Relaxed point defects in Ti2Si2O7 (C2/m)

Each is one defect in a periodic cell, named by the atoms that it adds and removes. Nearby atoms may have rearranged, and its site needn't be the most stable one. Unless it was free, the lattice is the bulk crystal's, which may come from another functional.

One Ti vacancy (O56Si16Ti15, net moment 2 μB), relaxed in r2SCAN+U:
87
Lattice="4.4432 0 9.0354 6.4006 8.4347 0.0333 -17.2444 0 -9.1021" pbc="T T T"
O -15.621 1.384 -8.068
Si -16.155 0.046 -7.295
Si -13.016 4.156 -7.235
Si -9.703 4.269 -6.369
Si -6.481 8.413 -6.382
O -12.218 4.121 -5.818
O -9.036 8.353 -5.805
O -13.214 1.323 -5.542
O -9.82 2.902 -5.49
O -10.118 5.601 -5.519
O -6.74 7.077 -5.496
Ti -8.603 1.603 -4.609
Ti -8.62 6.766 -4.556
Ti -11.861 2.584 -4.509
Ti -5.386 5.804 -4.547
O -10.573 1.339 -3.66
O -7.299 2.91 -3.585
O -7.123 5.622 -3.6
O -4.118 7.117 -3.518
O -8.257 0.045 -3.295
O -5.007 4.192 -3.254
Si -10.816 0.043 -2.696
Si -7.494 4.288 -2.731
O -9.061 4.628 -2.539
O 0.462 8.43 -2.368
O -12.343 0.093 -2.197
O -2.682 4.178 -2.236
Si -4.225 4.172 -1.834
Si -1.046 8.408 -1.844
O -9.983 0.071 -1.275
O -0.358 4.377 -1.293
O -6.84 4.216 -1.239
O 2.685 8.387 -1.189
O -10.353 2.862 -1.148
O -1.626 1.355 -1.012
O -4.502 2.789 -0.981
O -1.285 7.044 -0.963
O -7.673 1.289 -0.93
O -4.479 5.497 -0.907
O 1.902 5.482 -0.872
O -7.761 7.119 -0.925
Ti -6.388 2.555 -0.062
Ti -3.164 6.807 -0.069
Ti -9.649 1.6 -0.028
Ti -3.173 1.573 -0.019
Ti 0.01 5.572 0.016
Ti -6.412 5.809 0.024
Ti 3.184 6.802 0.003
O -5.122 7.146 0.84
O -5.071 1.27 0.891
O -8.346 2.793 0.914
O -1.845 5.496 0.878
O 1.238 7.025 0.928
O 4.54 5.492 0.971
O -2.473 2.874 1.058
O -2.822 0.021 1.209
O -5.941 4.136 1.192
O -2.709 8.366 1.169
O 0.385 4.33 1.272
Si 1.044 8.378 1.836
Si -2.269 4.26 1.874
O -0.475 0.182 2.15
O -6.872 0.046 2.301
O 2.69 4.232 2.29
O -3.717 4.689 2.437
Si -1.999 0.036 2.638
Si 1.142 4.214 2.702
O -1.375 4.172 3.228
O 1.839 8.37 3.266
O -2.314 1.343 3.57
O 0.881 2.866 3.584
O 0.89 5.545 3.624
O 4.175 7.119 3.553
Ti 2.216 1.533 4.499
Ti -0.97 2.612 4.517
Ti 5.387 5.808 4.496
Ti 2.195 6.847 4.578
O 0.377 1.316 5.447
O 3.477 5.534 5.383
O 3.561 2.853 5.477
O 6.759 7.058 5.487
O 5.818 4.208 5.795
O 9.022 8.37 5.79
Si 3.294 4.21 6.342
Si 6.476 8.4 6.356
Si 6.728 4.255 7.141
Si 3.326 0.025 7.224
